Relaxed point defects in HgCd3O4 (Cmmm)

Each is one defect in a periodic cell, named by the atoms that it adds and removes. Nearby atoms may have rearranged, and its site needn't be the most stable one. Unless it was free, the lattice is the bulk crystal's, which may come from another functional.

One Cd vacancy (Cd35Hg12O48), relaxed in r2SCAN:
95
Lattice="9.1103 -6.9666 0 -9.1103 -6.9666 0 0 6.9666 -10.2304" pbc="T T T"
Hg 0.04 -6.909 -10.163
Cd 0.047 -3.535 -10.189
Hg 4.515 -3.541 -10.163
O 2.154 0.023 -10.218
Cd -4.602 0.052 -10.189
O 2.401 3.461 -10.218
Cd -2.374 -5.217 -8.525
O -0.223 -5.028 -8.525
O 0.006 -1.98 -8.525
Cd 2.286 -1.818 -8.525
Cd -6.841 -1.665 -8.525
Cd -2.278 -1.742 -8.525
Cd 6.833 -1.742 -8.525
O -4.561 -1.503 -8.525
O 4.557 -1.519 -8.525
O -4.332 1.545 -8.525
O 4.537 1.493 -8.525
Cd -2.181 1.734 -8.525
Cd 2.278 1.742 -8.525
O 0.018 1.99 -8.525
O -0.002 5.002 -8.525
Hg 0.04 -6.909 -6.888
Cd 0.047 -3.535 -6.862
Hg 4.515 -3.541 -6.888
Cd -4.602 0.052 -6.862
O -2.135 -6.98 -6.809
O -6.709 -3.506 -6.832
Hg -4.576 -3.454 -6.806
O -2.44 -3.451 -6.796
O 6.69 -3.47 -6.809
O -2.115 -0.033 -6.796
Hg 0.02 -0.029 -6.806
O 2.154 0.023 -6.832
Cd 4.552 -0.022 -6.809
Cd 0.003 3.505 -6.809
O 2.156 -7.121 -6.674
O 2.399 -3.328 -6.674
Cd 2.278 -5.225 -5.216
O -0.029 -8.942 -5.084
O -4.551 -5.452 -5.118
O 4.544 -5.434 -5.12
Cd -6.833 -5.225 -5.112
Cd -2.276 -5.227 -5.134
O 0.011 -5.016 -5.12
O -0.02 -1.99 -5.125
Cd -6.837 -1.765 -5.088
Cd -2.278 -1.742 -5.117
Cd 2.281 -1.718 -5.088
Cd 6.833 -1.742 -5.133
O -4.535 -1.494 -5.125
O 4.584 -1.508 -5.084
Cd -2.28 1.743 -5.134
O -0.004 1.969 -5.118
Cd -0.005 -10.461 -3.396
Cd -4.551 -6.955 -3.396
Hg 0.001 -6.968 -3.423
O 2.148 -6.96 -3.37
Cd 4.56 -6.955 -3.424
O -2.145 -6.938 -3.409
O -6.703 -3.49 -3.45
Hg -4.556 -3.482 -3.398
O -2.41 -3.512 -3.411
Cd -0.005 -3.494 -3.424
O 2.407 -3.49 -3.37
Hg 4.554 -3.482 -3.423
O 6.7 -3.512 -3.409
O -2.145 0.029 -3.411
Hg 0.001 -0.001 -3.398
O 2.148 0.006 -3.45
O 0.011 -11.982 -1.7
O -0.02 -8.956 -1.695
Cd -2.278 -8.708 -1.703
Cd 2.281 -8.685 -1.732
O -4.535 -8.46 -1.695
O 4.584 -8.475 -1.737
O 4.559 -5.452 -1.702
O -4.566 -5.434 -1.7
Cd -2.28 -5.223 -1.686
Cd 2.278 -5.225 -1.709
Cd 6.835 -5.227 -1.686
O -0.004 -4.997 -1.702
O -0.029 -1.975 -1.737
Cd 2.274 -1.765 -1.732
Cd -2.278 -1.742 -1.688
Cd -6.833 -5.225 -1.604
O 2.399 -10.295 -0.146
O -6.954 -7.121 -0.146
Hg -4.576 -10.421 -0.014
O -2.44 -10.417 -0.025
O -2.115 -6.999 -0.025
Hg 0.02 -6.995 -0.014
Cd 4.552 -6.988 -0.011
O 6.975 -6.98 -0.011
O -2.42 -3.47 -0.011
Cd 0.003 -3.462 -0.011
